Relaxed surfaces of Sc2Ni3Ga5 (Cmc21)

Miller indices refer to the conventional cell with roughly a = 4.0 Å, b = 23.6 Å, c = 6.4 Å. A slab's termination, or an adsorbate's site, needn't be the most stable one. Unless it was free, the lattice is the bulk crystal's, which may come from another functional.

A (010) slab (10 Ga, 6 Ni and 4 Sc atoms), relaxed in r2SCAN with the first 7 atoms held:
20
Lattice="4.0461 0 0 0 6.2673 0 0 0 25.4822" pbc="T T F"
Sc 2.023 3.089 10.769
Ni 0 1.305 11.516
Ga 0 5.087 11.541
Ga 2.023 0.925 12.698
Ni 2.023 4.75 12.838
Ga 0 3.068 13.251
Sc 0 6.012 14.418
Ga 0 6.255 7.673
Ni 2.023 1.481 7.888
Ga 2.023 3.965 8.098
Ga 0 2.079 9.1
Ni 0 4.455 9.201
Sc 2.023 6.248 9.908
Ga 2.023 4.171 15.183
Ga 2.023 1.531 15.27
Ni 0 2.843 15.641
Ni 2.023 5.967 16.847
Ga 0 0.974 17.276
Ga 0 4.721 17.259
Sc 2.023 2.87 17.736

A (010) slab (10 Ga, 6 Ni and 4 Sc atoms), relaxed in r2SCAN:
20
Lattice="4.0461 0 0 0 6.2673 0 0 0 25.4889" pbc="T T F"
Ga 2.023 4.295 7.386
Ni 0 5.321 8.087
Ga 2.023 0.562 8.237
Sc 0 2.688 8.64
Ga 0 0.217 10.103
Ga 2.023 4.338 10.216
Ni 2.023 1.931 10.282
Ni 0 4.621 11.544
Ga 0 2.222 11.634
Sc 2.023 0.217 12.328
Sc 2.023 3.351 13.161
Ni 0 1.487 13.945
Ga 0 5.356 13.855
Ni 2.023 5.065 15.207
Ga 2.023 1.204 15.273
Ga 0 3.351 15.386
Sc 0 5.821 16.849
Ga 2.023 3.695 17.252
Ni 0 2.187 17.402
Ga 2.023 1.162 18.103

A (132) slab (50 Ga, 30 Ni and 20 Sc atoms), relaxed in r2SCAN with the first 29 atoms held:
100
Lattice="10.2353 0 0 4.7983 12.3224 0 0 0 25.9558" pbc="T T F"
Ni 1.76 3.415 10.924
Ga 12.755 11.44 11.026
Ga 3.499 7.357 11.061
Ni 5.149 11.807 11.238
Ga 7.274 3.285 11.419
Ga 10.163 4.259 12.174
Ga 11.798 8.979 12.417
Ni 9.391 8.475 12.463
Ni 3.679 0.445 12.583
Ni 5.469 4.228 12.738
Ga 2.839 4.649 12.776
Ga 7.017 8.717 12.79
Sc 4.322 9.626 12.893
Sc 6.37 1.106 12.971
Sc 7.84 5.807 12.984
Ga 5.081 6.61 12.967
Ga 9.193 0.267 13.063
Ga 6.645 11.359 13.121
Sc 1.252 1.904 13.224
Ni 8.796 2.668 13.286
Ni 12.909 6.996 13.294
Ga 10.536 6.61 13.423
Ga 9.556 10.693 13.388
Ni 12.186 11.059 13.6
Ga 4.075 2.537 13.782
Ga 6.964 3.511 14.536
Ni 6.192 7.728 14.825
Ga 8.599 8.232 14.779
Ni 5.278 12.021 14.945
Ga 6.421 5.629 7.688
Ga 8.244 10.222 7.745
Ga 13.616 10.192 7.79
Ga 11.766 8.41 7.852
Ni 5.8 9.956 8.044
Ni 10.087 1.942 8.206
Ga 8.994 6.048 8.235
Ni 11.467 6.157 8.215
Ga 5.146 1.625 8.292
Sc 2.476 2.622 8.28
Ga 8.392 0.337 8.353
Sc 4.215 7.402 8.408
Ga 7.015 8.003 8.384
Sc 10.884 11.136 8.408
Ni 9.515 8.35 8.513
Ni 3.356 0.08 8.645
Sc 7.611 3.229 8.551
Ni 4.932 4.031 8.584
Ga 5.688 12.185 8.753
Ga 10.462 4.111 9.018
Ga 2.996 5.069 9.532
Ni 6.845 1.159 10.041
Ni 12.507 9.239 10.064
Ga 4.636 9.764 10.097
Ni 8.62 4.927 10.417
Ga 6.006 5.388 10.458
Ga 10.159 9.513 10.491
Sc 9.581 1.865 10.618
Sc 11.05 6.593 10.622
Ga 8.284 7.368 10.601
Sc 7.431 10.322 10.559
Ga 2.211 1.006 10.688
Ga 9.677 12.202 10.659
Ni 5.884 7.781 10.81
Sc 4.416 2.778 10.853
Ga 9.86 3.951 15.14
Ni 2.318 3.474 15.158
Ga 3.818 7.948 15.205
Sc 11.354 8.867 15.211
Sc 4.673 5.028 15.276
Ga 12.14 5.861 15.273
Sc 3.165 0.315 15.405
Ga 10.839 11.833 15.436
Sc 8.342 1.222 15.548
Ga 13.6 10.671 15.473
Ni 5.603 1.89 15.729
Ni 9.79 6.311 15.708
Ga 6.348 9.948 15.706
Ga 7.418 5.847 15.767
Ni 9.045 10.283 16.07
Ga 0.86 1.813 16.208
Ga 3.789 2.737 17.045
Ni 2.923 6.823 17.227
Ga 5.32 7.34 17.239
Ga 6.722 3.282 17.358
Ni 12.249 11.244 17.418
Ni 9.28 2.743 17.517
Sc 11.684 4.316 17.543
Sc 8.101 8.109 17.508
Sc 4.809 11.841 17.636
Ni 2.46 0.954 17.836
Ga 8.987 5.141 17.826
Ga 10.887 7.185 17.781
Ga 13.409 9.168 17.776
Sc 5.084 0.231 17.909
Ni 6.588 5.524 17.943
Ga 10.496 9.731 18.035
Ga 7.555 10.923 17.975
Ni 5.687 9.484 18.082
Ga 4.213 5.047 18.201
Ga 7.796 1.065 18.3

A (041) slab (30 Ga, 18 Ni and 12 Sc atoms), relaxed in r2SCAN with the first 20 atoms held:
60
Lattice="4.0461 0 0 -2.023 17.1799 0 0 0 27.2638" pbc="T T F"
Sc 0 12.916 11.736
Ni 2.023 10.915 12.026
Ga 2.023 14.835 12.305
Sc 2.023 8.288 12.399
Ga 0 3.716 12.664
Ga 0 6.359 12.797
Ni 0 15.983 12.929
Ga 2.023 1.186 13.121
Ga 0 10.274 13.202
Ni 2.023 5.227 13.513
Ga 2.023 12.601 13.798
Ni 0 1.883 14.226
Ga 2.023 16.626 14.171
Ni 0 8.19 14.478
Ga 2.023 3.164 14.787
Ni 0 12.07 14.921
Ga 0 14.543 14.86
Ga 2.023 7.104 15.08
Sc 2.023 10.002 15.153
Sc 0 5.066 15.528
Ga 2.023 10.477 7.594
Sc 0 8.399 7.838
Sc 2.023 3.663 8.285
Ga 0 1.697 8.39
Ni 2.023 6.698 8.607
Ni 0 11.248 8.568
Ga 2.023 16.408 8.681
Ga 0 5.615 8.781
Ga 0 13.645 8.785
Ni 2.023 0.675 9.125
Ga 2.023 8.691 9.726
Ga 2.023 11.989 9.798
Ni 2.023 14.433 9.86
Ni 0 3.526 10.062
Ni 0 7.456 10.433
Ga 0 15.762 10.495
Ga 0 10.06 10.66
Ga 2.023 2.493 10.831
Sc 2.023 5.425 10.876
Sc 0 0.542 11.341
Sc 2.023 0.277 15.948
Ni 2.023 15.52 16.322
Ga 0 2.235 16.619
Sc 2.023 12.933 16.651
Ga 0 8.376 16.885
Ga 0 11.03 17.052
Ni 2.023 3.386 17.26
Ga 2.023 5.761 17.501
Ga 0 14.859 17.503
Ni 2.023 9.9 17.895
Ga 2.023 17.168 18.155
Ga 0 4.216 18.437
Ni 0 6.638 18.512
Ga 2.023 1.711 18.833
Ni 0 12.827 18.834
Ga 2.023 7.729 19.085
Ni 0 16.556 19.158
Ga 2.023 11.77 19.439
Sc 2.023 14.615 19.418
Sc 0 9.673 19.48

A (021) slab (20 Ga, 12 Ni and 8 Sc atoms), relaxed in r2SCAN with the first 15 atoms held:
40
Lattice="4.0461 0 0 -2.023 13.3158 0 0 0 26.0988" pbc="T T F"
Sc 0 0.348 10.962
Ni 2.023 10.407 11.031
Ni 0 2.956 11.454
Ga 2.023 8.044 11.574
Sc 2.023 4.943 11.823
Ga 2.023 1.97 12.361
Sc 0 9.607 12.887
Ni 0 12.902 12.899
Ga 0 6.577 12.98
Ga 2.023 11.68 13.119
Ga 0 3.981 13.675
Ni 2.023 7.463 13.94
Sc 0 1.085 14.12
Ni 2.023 3.118 14.566
Ga 2.023 9.657 14.888
Ga 0 3.269 7.775
Ga 0 0.805 8.043
Ni 2.023 4.397 8.566
Sc 2.023 11.386 8.712
Ni 0 13.248 8.952
Ga 2.023 6.643 9.335
Ga 2.023 2.359 9.779
Ga 0 4.79 9.81
Ga 0 9.282 9.855
Ni 0 7.061 10.59
Ga 0 11.694 10.766
Ga 2.023 5.457 15.244
Ga 0 12.106 15.208
Ga 0 7.719 15.261
Ga 2.023 1.388 16.214
Ni 0 9.904 16.337
Sc 0 3.437 16.568
Ni 2.023 13.233 16.573
Ni 0 6.034 16.977
Sc 2.023 7.787 17.143
Ga 2.023 10.825 17.205
Ga 2.023 4.988 17.928
Sc 0 12.59 18.048
Ni 2.023 2.59 18.302
Ga 0 1.367 18.574

A (001) slab (20 Ga, 12 Ni and 8 Sc atoms), relaxed in r2SCAN with the first 16 atoms held:
40
Lattice="4.0461 0 0 -2.023 11.7487 0 0 0 26.4647" pbc="T T F"
Ni 2.023 1.166 10.964
Ga 0 4.965 11.193
Ni 2.023 9.261 11.276
Ga 0 10.558 11.612
Ni 2.023 5.294 12.457
Sc 0 7.682 12.537
Sc 0 0.418 12.747
Ga 2.023 2.901 12.727
Ga 2.023 9.402 13.717
Ga 0 4.828 13.776
Ni 0 10.583 14.098
Ga 2.023 6.784 14.326
Ni 0 2.488 14.409
Ga 2.023 1.191 14.745
Ni 0 6.454 15.591
Sc 2.023 4.067 15.67
Ga 0 4.658 7.682
Ga 2.023 8.978 7.708
Ga 2.023 6.418 7.868
Ni 0 10.406 8.036
Ga 2.023 1.124 8.252
Ni 0 2.353 8.288
Ni 0 6.442 9.291
Sc 2.023 3.945 9.509
Sc 2.023 11.326 9.545
Ga 0 8.799 9.775
Ga 2.023 6.899 10.582
Ga 0 2.325 10.66
Ga 0 8.896 15.875
Sc 2.023 11.272 15.937
Ga 0 2.338 16.766
Ga 2.023 7.046 16.804
Ni 2.023 1.155 17.449
Ga 0 4.924 17.654
Ni 2.023 9.307 17.739
Ga 0 10.526 18.028
Ni 2.023 5.587 18.632
Sc 0 7.69 18.557
Ga 2.023 3.199 18.672
Sc 0 0.539 18.894

A (061) slab (40 Ga, 24 Ni and 16 Sc atoms), relaxed in r2SCAN with the first 36 atoms held:
80
Lattice="4.0461 0 0 -2.023 22.1708 0 0 0 29.4299" pbc="T T F"
Ga 0 8.707 11.772
Ga 2.023 2.287 12.049
Sc 0 14.484 12.016
Ga 0 4.686 12.184
Ga 0 20.539 12.408
Ga 0 17.92 12.788
Ga 2.023 6.796 12.85
Ni 2.023 19.566 13.33
Ni 2.023 4.382 13.388
Sc 2.023 9.911 13.421
Ga 0 11.904 13.608
Ni 2.023 0.489 13.704
Ga 2.023 15.526 13.726
Sc 0 2.398 14.015
Ni 2.023 13.151 13.999
Ni 0 8.004 14.092
Ga 2.023 21.712 14.504
Ni 0 16.423 14.676
Sc 0 5.498 14.967
Ga 2.023 17.789 14.979
Ga 0 14.022 15.093
Sc 0 19.799 15.338
Ga 2.023 7.602 15.37
Ga 0 10.001 15.506
Ga 2.023 3.683 15.729
Ga 2.023 1.065 16.11
Ga 2.023 12.111 16.171
Ni 0 2.71 16.651
Ni 2.023 9.697 16.709
Sc 2.023 15.226 16.742
Ga 0 17.219 16.929
Ni 2.023 5.804 17.025
Ga 2.023 20.841 17.047
Sc 0 7.713 17.336
Ni 2.023 18.466 17.32
Ni 0 13.319 17.413
Ni 2.023 20.141 8.433
Sc 2.023 17.041 8.525
Ga 0 19.09 8.7
Ga 0 0.255 8.951
Ga 0 15.121 8.951
Ga 2.023 1.704 9.579
Ga 0 12.74 9.686
Ni 0 21.29 9.812
Ni 2.023 14.253 9.873
Ga 0 6.674 10.08
Sc 2.023 4.648 10.305
Ni 0 17.215 10.293
Ga 2.023 10.076 10.379
Ni 0 2.597 10.591
Ni 2.023 7.72 10.695
Sc 2.023 19.232 10.712
Ga 2.023 16.347 11.234
Ni 0 11.082 11.285
Ga 2.023 12.459 11.636
Sc 0 0.171 11.739
Ga 0 4.845 17.827
Ni 0 21.738 18.088
Sc 0.001 10.865 18.248
Ga 0 0.941 18.283
Ga 0 19.307 18.449
Sc 2.023 2.933 18.588
Ga 2.023 12.938 18.721
Ga 0 15.333 18.892
Ga 2.024 9.076 18.996
Ga 2.022 6.443 19.342
Ga 2.023 17.242 19.313
Sc 2.023 20.632 19.871
Ni 0.001 8.144 20.035
Ni 2.023 14.974 19.975
Ni 2.023 11.173 20.405
Ga 2.023 0.267 20.511
Ga 0 3.913 20.484
Ni 0 1.508 20.612
Sc 0 13.054 20.618
Ga 0 10.268 21.216
Ni 2.023 5.023 21.256
Ga 2.023 2.607 21.513
Ga 0 6.219 21.553
Sc 2.023 8.217 21.637

A (111) slab (40 Ga, 24 Ni and 16 Sc atoms), relaxed in r2SCAN with the first 29 atoms held:
80
Lattice="7.4599 0 0 1.0972 11.871 0 0 0 27.9343" pbc="T T F"
Sc 1.059 11.461 11.545
Ga 3.675 2.876 12.009
Ni 2.456 9.283 12.14
Ni 3.448 5.266 12.207
Ni 5.924 10.616 12.163
Ni 7.178 6.414 12.373
Ga 0.777 2.251 12.461
Ga 5.371 1.027 12.848
Ga 7.405 8.762 12.86
Ga 1.289 4.795 13.163
Sc 2.595 0.174 13.347
Ga 5.019 6.595 13.423
Ga 4.507 9.233 13.471
Sc 6.148 3.802 13.756
Ni 7.459 0.809 14.178
Ga 1.641 10.298 14.189
Sc 2.418 7.379 14.273
Ni 3.991 2.093 14.535
Ga 3.459 4.459 14.53
Ga 7.189 6.53 14.83
Sc 6.325 10.974 14.909
Ga 1.48 2.389 15.373
Ni 7.721 8.797 15.505
Ni 3.729 10.129 15.527
Ni 1.254 4.779 15.571
Ni 4.984 5.927 15.737
Ga 6.042 1.764 15.825
Ga 3.176 0.54 16.212
Ga 5.21 8.275 16.224
Ga 6.008 11.139 7.462
Ga 7.767 5.55 7.828
Sc 6.91 8.377 7.805
Ni 5.327 1.492 8.07
Ga 3.968 7.622 8.059
Sc 2.054 0.08 8.279
Ni 1.106 3.327 8.304
Ga 5.988 3.694 8.741
Ni 4.564 9.807 8.713
Ni 7.997 11.161 8.702
Ga 3.369 2.727 8.777
Ni 5.598 6.045 8.762
Ni 1.837 6.975 8.975
Ga 2.076 9.34 9.209
Ga 7.388 1.532 9.378
Ga 3.472 5.313 9.56
Ga 6.643 9.745 10.134
Sc 4.669 0.599 10.159
Ga 7.205 7.112 10.158
Sc 1.005 4.246 10.506
Ni 2.118 1.418 10.592
Ga 3.76 10.757 10.809
Sc 4.603 7.885 10.948
Ga 5.641 5.005 11.116
Ni 6.149 2.619 11.17
Ga 1.944 7.024 11.45
Ga 6.533 4.301 16.556
Ga 2.862 6.12 16.839
Ga 2.287 8.786 16.842
Sc 1.53 11.614 16.765
Sc 3.955 3.292 17.065
Sc 7.681 6.896 17.532
Ga 6.986 9.785 17.556
Ni 5.249 0.335 17.664
Ga 1.291 4.057 17.806
Ni 1.88 1.715 17.864
Ga 5.039 5.989 18.314
Sc 4.221 10.429 18.27
Ga 6.748 1.977 18.663
Ni 5.613 8.269 18.895
Ni 6.621 4.303 19.012
Ni 1.705 9.813 18.957
Ni 2.848 5.341 19.176
Ga 3.066 7.771 19.291
Ga 3.738 1.171 19.405
Ga 1.165 0.203 19.713
Ga 4.495 3.695 19.942
Sc 7.105 11.166 19.896
Ga 7.715 8.332 20.121
Sc 1.645 2.963 20.219
Ga 0.699 5.73 20.184

A (151) slab (40 Ga, 24 Ni and 16 Sc atoms), relaxed in r2SCAN with the first 28 atoms held:
80
Lattice="7.4599 0 0 -1.9737 14.5 0 0 0 26.1238" pbc="T T F"
Ga 0.764 13.911 11.541
Sc 4.789 1.349 11.605
Ga 0.105 2.336 11.559
Ga 5.869 4.363 11.674
Ga 2.972 3.6 11.785
Ga 0.388 6.588 11.888
Ga 1.948 8.994 11.899
Ni -0.615 11.97 12.01
Ga 4.334 11.175 12.405
Sc 5.448 14.175 12.492
Ni 2.194 1.526 12.637
Ni 2.853 13.141 12.648
Ni 5.643 6.389 12.959
Sc -0.653 9.294 13.015
Ga 4.118 8.283 13.114
Ga 1.436 11.308 13.165
Ni 6.186 2.498 13.549
Ga 3.483 5.527 13.587
Ni 1.913 7.328 13.638
Sc 0.882 4.373 13.651
Ga 5.371 0.344 14.313
Ga -1.43 11.918 14.295
Ga 3.675 2.371 14.428
Sc 0.621 13.857 14.36
Ga 0.777 1.608 14.539
Ga 5.653 4.596 14.642
Ga -0.247 7.001 14.653
Ni 4.65 9.978 14.764
Ga 0.319 9.375 7.88
Ga 0.587 13.067 7.918
Ni 1.917 11.102 7.974
Ni -0.931 11.281 8.243
Ni 2.915 6.571 8.423
Sc 5.236 8.43 8.388
Ga 4.889 1.558 8.728
Ga 2.273 4.276 8.816
Ga 5.127 5.656 8.84
Ga 4.178 11.12 8.777
Sc 6.907 3.429 8.98
Ga 0.381 6.292 8.979
Ga 2.541 8.845 9.032
Ni 1.95 14.098 9.43
Sc 2.1 1.545 9.739
Ni 6.868 0.733 9.842
Ni 4.354 3.629 9.794
Ga -1.161 13.156 9.789
Ni 0.358 8.383 10.151
Sc 1.538 11.294 10.35
Ga -1.204 10.298 10.403
Ga 3.785 13.151 10.461
Ni 0.887 4.492 10.826
Ni 4.088 9.343 10.845
Sc 3.105 6.454 10.86
Ga 5.686 7.514 10.884
Ga 2.219 9.196 15.172
Sc 3.242 12.107 15.284
Ni 0.676 11.161 15.425
Ni 5.474 14.035 15.481
Ga 1.918 6.273 15.745
Sc 4.608 7.252 15.661
Ni 3.491 4.436 15.759
Ga -0.773 9.33 15.882
Sc 6.152 2.404 16.282
Ni 4.013 0.603 16.358
Ga 1.323 3.412 16.45
Ni -0.208 5.241 16.461
Ga 1.637 0.581 16.887
Sc -1.5 11.873 17.091
Ga 4.018 9.752 17.209
Ga 1.211 12.916 17.191
Ga 3.922 14.106 17.286
Ga 3.543 2.62 17.472
Ni 2.527 7.83 17.472
Ga 5.226 4.935 17.59
Ga 0.066 7.21 17.827
Sc 1.199 10.088 17.83
Ni 3.301 11.913 17.848
Ni 6.121 9.065 18.102
Sc 2.505 5.323 18.199
Ga 4.617 7.311 18.665

A (011) slab (40 Ga, 24 Ni and 16 Sc atoms), relaxed in r2SCAN with the first 29 atoms held:
80
Lattice="4.0461 0 0 0 24.3188 0 0 0 26.9979" pbc="T T F"
Sc 2.023 11.744 11.353
Ga 2.023 17.352 11.491
Ga 2.023 14.665 11.578
Ga 0 9.34 11.973
Sc 2.023 20.323 12.09
Ni 0 2.82 12.21
Ni 0 13.622 12.25
Ni 0 6.957 12.329
Ni 0 17.996 12.628
Ga 0 22.29 12.788
Ga 2.023 1.654 12.869
Ni 2.023 23.529 12.851
Sc 2.023 4.671 13.022
Ga 2.023 7.748 13.483
Ni 2.023 10.173 13.492
Ga 0 11.512 13.483
Ga 0 15.753 13.506
Ga 2.023 17.885 14.023
Ga 0 19.917 14.05
Sc 2.023 13.359 14.166
Sc 0 0.392 14.381
Ga 0 6 14.519
Ga 0 3.314 14.606
Ga 2.023 22.307 15.001
Sc 0 8.971 15.118
Ni 2.023 15.787 15.238
Ni 2.023 2.27 15.278
Ni 2.023 19.924 15.357
Ni 2.023 6.644 15.656
Ga 0 14.103 7.62
Ga 0 17.908 8.023
Ga 2.023 16.14 8.108
Sc 2.023 11.694 8.197
Ga 0 4.468 8.379
Sc 0 23.309 8.465
Ga 0 1.933 8.626
Ni 2.023 14.049 9.114
Ni 2.023 18.302 9.148
Ga 2.023 20.673 9.097
Ni 2.023 0.63 9.225
Sc 0 7.306 9.267
Ni 2.023 5.133 9.515
Ga 2.023 9.292 9.686
Ni 0 10.505 9.686
Ga 0 12.937 9.907
Sc 0 15.933 10.179
Ga 0 19.101 10.412
Ni 0 21.563 10.372
Ga 2.023 2.85 10.487
Ga 2.023 22.876 10.466
Ga 0 4.892 10.988
Ga 2.023 6.948 11.055
Sc 0 0.429 11.158
Ga 2.023 10.943 15.804
Ga 0 14.618 15.9
Ni 0 12.173 15.96
Sc 0 17.654 16.021
Ga 0 20.711 16.427
Ga 2.023 0.212 16.53
Ga 2.023 4.402 16.477
Ni 0 23.108 16.53
Ga 0 6.555 16.992
Ga 2.023 8.565 17.05
Sc 0 2.133 17.313
Sc 2.023 13.369 17.472
Ga 2.023 16.296 17.71
Ga 2.023 19.015 17.77
Ga 0 10.829 18.023
Sc 2.023 21.939 17.976
Ni 0 15.156 18.241
Ni 0 4.575 18.329
Ni 0 8.445 18.48
Ni 0 19.939 18.587
Ni 2.023 0.939 18.815
Ga 0 23.991 18.819
Sc 2.023 6.262 18.867
Ga 2.023 3.352 18.993
Ni 2.023 11.761 19.446
Ga 2.023 9.353 19.483
Ga 0 13.099 19.508
